Relaxed structures: Fm-3m Pt(100) on P4/mmm MnGa(001)

5 cells of Pt(100) on 5 of MnGa(001), with [03-1] along [120]; the film is strained by −0.6% and −0.6% in the plane and +1.1% along its normal. The learned potential PET-MAD placed the film on the substrate, for up to three pairs of terminations. DFT then relaxed up to 6 Å on each side of the interface, with the rest of the substrate held and the rest of the film rigid, and the same atoms of each slab alone.

The interface (Ga20Mn20Pt30), relaxed in r2SCAN+rVV10:
70
Lattice="2.7659 5.5319 0 -5.5319 2.7659 0 0 0 38.4" pbc="T T F"
Ga -1.383 1.383 6.819
Ga -4.149 4.149 6.819
Ga -1.383 4.149 6.819
Ga 1.383 4.149 6.819
Ga -1.383 6.915 6.819
Mn 0 0 8.64
Mn -2.766 2.766 8.64
Mn 0 2.766 8.64
Mn -2.766 5.532 8.64
Mn 0 5.532 8.64
Ga -1.383 1.383 10.46
Ga -4.149 4.149 10.46
Ga -1.383 4.149 10.46
Ga 1.383 4.149 10.46
Ga -1.383 6.915 10.46
Mn 0 0 12.281
Mn -2.766 2.766 12.281
Mn 0 2.766 12.281
Mn -2.766 5.532 12.281
Mn 0 5.532 12.281
Ga -1.383 1.383 14.102
Ga -4.149 4.149 14.102
Ga -1.383 4.149 14.102
Ga 1.383 4.149 14.102
Ga -1.383 6.915 14.102
Mn -2.761 2.76 15.91
Mn -0.006 2.772 15.911
Mn -2.76 5.538 15.911
Mn 0 5.532 15.892
Mn 2.76 5.526 15.91
Ga -4.15 4.147 17.649
Ga -1.414 1.351 17.729
Ga -1.353 4.181 17.727
Ga 1.35 4.18 17.728
Ga -1.351 6.886 17.728
Mn -5.419 2.726 19.524
Mn -0.037 2.655 19.517
Mn -2.728 2.881 19.519
Mn -2.88 5.567 19.513
Mn -0.005 5.535 19.892
Pt -4.157 4.154 21.414
Pt -2.474 1.912 21.747
Pt -0.316 3.627 21.742
Pt 1.897 5.234 21.746
Pt -1.919 5.842 21.742
Pt -0.537 1.663 23.701
Pt -4.436 2.246 23.702
Pt 1.647 3.296 23.7
Pt -2.252 3.879 23.701
Pt -0.012 5.536 23.774
Pt -2.501 1.949 25.692
Pt -0.289 3.593 25.692
Pt -4.161 4.154 25.686
Pt 1.932 5.26 25.692
Pt -1.956 5.813 25.692
Pt -0.565 1.664 27.654
Pt 1.648 3.324 27.654
Pt -2.225 3.877 27.654
Pt -0.012 5.536 27.654
Pt -1.672 7.749 27.654
Pt -2.501 1.94 29.634
Pt -0.289 3.599 29.634
Pt -4.161 4.152 29.634
Pt 1.924 5.259 29.634
Pt -1.948 5.812 29.634
Pt -0.567 1.663 31.564
Pt 1.646 3.323 31.564
Pt -2.226 3.876 31.564
Pt -0.013 5.535 31.564
Pt -1.673 7.748 31.564

The strained slab of Fm-3m Pt(100) alone (Pt30), relaxed in r2SCAN+rVV10:
30
Lattice="2.7659 5.5319 0 -5.5319 2.7659 0 0 0 23.04" pbc="T T F"
Pt -2.499 1.943 6.624
Pt -0.285 3.603 6.624
Pt -4.158 4.156 6.624
Pt 1.927 5.262 6.624
Pt -1.945 5.815 6.624
Pt -0.562 1.665 8.551
Pt -4.435 2.218 8.551
Pt 1.651 3.324 8.551
Pt -2.222 3.877 8.55
Pt -0.009 5.537 8.551
Pt -2.499 1.941 10.53
Pt -0.286 3.6 10.53
Pt -4.159 4.154 10.53
Pt 1.927 5.26 10.53
Pt -1.946 5.813 10.53
Pt -0.56 1.665 12.506
Pt -4.433 2.218 12.506
Pt 1.652 3.325 12.506
Pt -2.22 3.878 12.506
Pt -0.007 5.537 12.506
Pt -2.497 1.941 14.486
Pt -0.284 3.6 14.486
Pt -4.156 4.153 14.486
Pt 1.929 5.26 14.486
Pt -1.944 5.813 14.486
Pt -0.562 1.664 16.416
Pt -4.434 2.217 16.416
Pt 1.651 3.324 16.416
Pt -2.221 3.877 16.416
Pt -0.009 5.536 16.416
